Relaxed structures from a DFT study of Si substituting for Ru at the Σ7 (321)[-111] symmetric tilt grain boundary in CsCl-type RuAl

They can include metastable forms and reference structures, such as a clean host or a free molecule. Learned potentials proposed many of the starting structures, and made any amorphous part.

A bicrystal and its third vector (Al90Ru89Si), relaxed in r2SCAN:
180
Lattice="8.6113 -6.4441 -0.014 6.889 6.4441 -0.0065 -0.0322 0.0099 24.4131" pbc="T T T"
Ru 6.783 1.028 -0.004
Ru 11.953 1.026 -0.007
Ru 3.438 -1.053 1.212
Ru 13.769 -1.052 1.191
Ru 8.603 -1.049 1.21
Al 6.051 -1.093 1.298
Al 11.216 -1.09 1.279
Al 7.771 5.349 1.293
Ru 8.769 -5.156 2.088
Ru 5.327 1.287 2.088
Ru 10.489 1.291 2.086
Al 2.775 1.292 2.193
Al 7.941 1.292 2.194
Al 13.106 1.29 2.189
Ru 5.102 -2.896 2.706
Ru 10.273 -2.896 2.688
Ru 6.829 3.546 2.708
Al 7.695 -2.862 2.76
Al 4.253 3.581 2.763
Al 9.418 3.584 2.77
Ru 1.745 -0.561 3.63
Al 4.337 -0.573 3.649
Ru 6.911 -0.562 3.631
Al 9.507 -0.566 3.647
Ru 12.081 -0.56 3.611
Al 14.675 -0.567 3.631
Ru 6.969 -4.678 4.462
Al 9.557 -4.696 4.475
Ru 3.527 1.757 4.466
Al 6.119 1.755 4.498
Ru 8.693 1.76 4.466
Al 11.283 1.758 4.49
Al 11.187 -2.413 5.128
Ru 3.459 -2.403 5.198
Al 6.023 -2.41 5.164
Ru 8.624 -2.402 5.184
Ru 5.182 4.042 5.187
Al 7.75 4.033 5.169
Al 2.625 -0.109 6.029
Ru 5.212 -0.104 6.025
Al 7.791 -0.103 6.02
Ru 10.384 -0.095 6.006
Al 12.97 -0.09 5.995
Ru 6.942 6.334 6.026
Ru 10.405 -4.237 6.83
Al 7.831 -4.24 6.851
Al 4.393 2.2 6.863
Ru 6.96 2.206 6.865
Al 9.555 2.218 6.863
Ru 12.125 2.212 6.853
Ru 12.074 -1.957 7.519
Ru 6.905 -1.964 7.577
Al 4.314 -1.945 7.588
Al 9.489 -1.929 7.565
Al 6.045 4.499 7.591
Ru 8.617 4.484 7.606
Al 6.073 0.344 8.408
Al 0.916 0.351 8.418
Ru 3.497 0.356 8.405
Ru 8.668 0.371 8.391
Al 11.257 0.356 8.421
Ru 13.837 0.361 8.399
Al 11.323 -3.764 9.22
Ru 8.736 -3.743 9.237
Al 6.148 -3.782 9.274
Ru 5.262 2.679 9.297
Al 7.861 2.698 9.287
Ru 10.443 2.66 9.289
Al 12.852 -1.524 9.809
Al 2.553 -1.507 9.923
Al 7.737 -1.508 9.889
Ru 5.169 -1.534 9.993
Ru 10.349 -1.519 9.964
Ru 6.801 4.974 10.087
Al 7.917 -5.485 10.698
Al 4.428 0.846 10.726
Al 9.59 0.857 10.727
Ru 7.04 0.846 10.783
Ru 12.282 0.786 10.844
Ru 1.875 0.913 10.814
Al 9.553 -3.352 11.804
Al 6.122 2.969 11.796
Al 11.258 3.02 11.796
Ru 6.948 -3.391 12.008
Ru 8.651 3.089 12.012
Si 13.786 -1.08 12.11
Al 11.141 -0.945 12.149
Ru 3.594 3.22 12.059
Al 7.889 5.492 12.148
Ru 3.511 -1.024 12.228
Al 6.086 -0.98 12.163
Ru 8.584 -1.024 12.208
Ru 1.653 1.093 13.418
Ru 6.826 1.062 13.425
Ru 12.004 1.056 13.428
Al 4.211 1.116 13.501
Al 9.383 1.089 13.51
Al 7.679 -5.327 13.556
Ru 6.618 5.167 14.167
Ru 4.954 -1.254 14.327
Ru 10.161 -1.259 14.321
Al 2.33 -1.268 14.411
Al 7.526 -1.252 14.428
Al 12.688 -1.269 14.406
Ru 8.611 -3.506 14.935
Ru 5.147 2.914 14.918
Ru 10.33 2.92 14.91
Al 11.186 -3.554 14.974
Al 6.015 -3.55 14.99
Al 7.733 2.885 14.959
Al 0.737 0.572 15.834
Ru 3.339 0.584 15.835
Ru 13.673 0.598 15.836
Al 5.924 0.6 15.861
Ru 8.523 0.596 15.85
Al 11.098 0.607 15.862
Al 4.138 -1.731 16.713
Ru 6.737 -1.731 16.689
Al 9.319 -1.726 16.72
Ru 11.912 -1.736 16.676
Al 5.872 4.725 16.671
Ru 8.443 4.701 16.658
Al 7.682 -4.004 17.383
Ru 10.246 -4.026 17.38
Al 4.238 2.432 17.374
Ru 6.804 2.435 17.395
Al 9.408 2.444 17.371
Ru 11.971 2.436 17.412
Ru 8.493 -6.322 18.224
Al 2.465 0.119 18.221
Ru 5.048 0.127 18.232
Al 7.635 0.129 18.231
Ru 10.219 0.131 18.234
Al 12.804 0.13 18.229
Ru 3.301 -2.181 19.077
Al 5.874 -2.181 19.082
Ru 8.47 -2.18 19.078
Al 11.039 -2.188 19.054
Ru 5.026 4.266 19.061
Al 7.595 4.265 19.069
Ru 6.796 -4.461 19.797
Al 9.381 -4.477 19.767
Ru 3.347 1.98 19.786
Al 5.936 1.971 19.781
Ru 8.515 1.986 19.788
Al 11.105 1.973 19.79
Ru 1.598 -0.333 20.618
Al 4.188 -0.319 20.625
Ru 6.765 -0.332 20.619
Al 9.355 -0.314 20.624
Ru 11.933 -0.337 20.595
Al 14.524 -0.317 20.599
Al 7.55 -2.662 21.481
Ru 4.982 -2.646 21.495
Ru 10.148 -2.648 21.469
Al 4.105 3.779 21.468
Ru 6.702 3.796 21.484
Al 9.272 3.783 21.471
Al 2.545 1.534 22.115
Al 7.712 1.534 22.115
Al 12.878 1.531 22.113
Ru 8.556 -4.904 22.204
Ru 5.111 1.542 22.198
Ru 10.275 1.541 22.198
Al 5.854 -0.851 22.945
Al 11.019 -0.851 22.921
Al 7.575 5.593 22.935
Ru 3.24 -0.864 23.014
Ru 8.409 -0.863 23.011
Ru 13.574 -0.867 22.987
Al 4.196 -3.024 24.07
Al 9.363 -3.02 24.068
Al 5.918 3.424 24.066
Ru 6.783 -3.061 24.219
Ru 11.95 -3.057 24.198
Ru 8.505 3.386 24.21
Al 9.304 0.992 24.349
Al 7.579 -5.456 24.353
Ru 1.583 1.038 24.409
Al 4.135 0.992 24.35
